Relaxed crystal structures

AlTeI (P21/m), relaxed in r2SCAN+rVV10:
{"group": "P2_1/m", "cell": {"a": 7.157, "b": 4.115, "c": 7.447, "beta": 92.14}, "sites": [["Al", "2e", 0.867, 0.25, 0.1212], ["Te", "2e", 0.2379, 0.25, 0.0885], ["I", "2e", 0.7383, 0.25, 0.4258]]}

WICl (P-1), relaxed in r2SCAN+rVV10:
{"group": "P-1", "cell": {"a": 9.336, "b": 9.189, "c": 7.259, "alpha": 104.62, "beta": 70.82, "gamma": 68.97}, "sites": [["W", "2i", 0.1372, 0.1003, 0.0394], ["W", "2i", 0.1797, 0.7825, 0.9209], ["W", "2i", 0.9142, 0.0341, 0.2858], ["I", "2i", 0.2565, 0.9039, 0.2556], ["I", "2i", 0.8584, 0.3718, 0.4333], ["I", "2i", 0.9438, 0.7086, 0.1929], ["Cl", "2i", 0.3824, 0.8589, 0.6868], ["Cl", "2i", 0.3142, 0.2274, 0.09], ["Cl", "2i", 0.4136, 0.5064, 0.8117]]}

WICl (P-1), no spin, relaxed in r2SCAN+rVV10:
{"group": "P-1", "cell": {"a": 9.329, "b": 9.184, "c": 7.237, "alpha": 101.38, "beta": 68.56, "gamma": 68.01}, "sites": [["W", "2i", 0.1318, 0.1054, 0.0345], ["W", "2i", 0.1873, 0.7848, 0.921], ["W", "2i", 0.9122, 0.0285, 0.2871], ["I", "2i", 0.2602, 0.903, 0.2473], ["Cl", "2i", 0.8612, 0.3267, 0.3837], ["I", "2i", 0.4333, 0.857, 0.6486], ["I", "2i", 0.9585, 0.6992, 0.204], ["Cl", "2i", 0.2784, 0.2574, 0.1102], ["Cl", "2i", 0.4231, 0.5062, 0.8059]]}

WICl (P1), no spin, relaxed in r2SCAN+rVV10:
{"group": "P1", "cell": {"a": 9.292, "b": 9.09, "c": 7.295, "alpha": 103.8, "beta": 69.14, "gamma": 70.23}, "sites": [["W", "1a", 0.132, 0.108, 0.038], ["W", "1a", 0.8657, 0.8912, 0.9578], ["W", "1a", 0.1837, 0.7849, 0.9182], ["W", "1a", 0.8197, 0.2134, 0.0788], ["W", "1a", 0.9122, 0.029, 0.2835], ["W", "1a", 0.0873, 0.9709, 0.714], ["I", "1a", 0.2511, 0.9212, 0.2574], ["I", "1a", 0.7455, 0.0955, 0.7469], ["I", "1a", 0.4274, 0.8635, 0.6521], ["I", "1a", 0.5699, 0.1471, 0.3477], ["Cl", "1a", 0.868, 0.3303, 0.3885], ["I", "1a", 0.1511, 0.6296, 0.5647], ["I", "1a", 0.9498, 0.6964, 0.1854], ["Cl", "1a", 0.0434, 0.2719, 0.829], ["Cl", "1a", 0.2821, 0.2677, 0.1001], ["Cl", "1a", 0.7006, 0.7502, 0.8923], ["Cl", "1a", 0.4199, 0.517, 0.8216], ["Cl", "1a", 0.6062, 0.4948, 0.1801]]}

NbICl (P-1), relaxed in r2SCAN+rVV10:
{"group": "P-1", "cell": {"a": 9.477, "b": 9.183, "c": 7.546, "alpha": 104.56, "beta": 70.17, "gamma": 70.46}, "sites": [["Nb", "2i", 0.1379, 0.1198, 0.0441], ["Nb", "2i", 0.1947, 0.772, 0.9121], ["Nb", "2i", 0.9134, 0.0306, 0.2931], ["I", "2i", 0.2534, 0.9193, 0.2578], ["I", "2i", 0.8542, 0.3765, 0.4345], ["I", "2i", 0.4251, 0.8619, 0.6578], ["Cl", "2i", 0.9686, 0.7212, 0.1574], ["Cl", "2i", 0.2995, 0.2676, 0.0884], ["Cl", "2i", 0.4181, 0.5022, 0.8192]]}
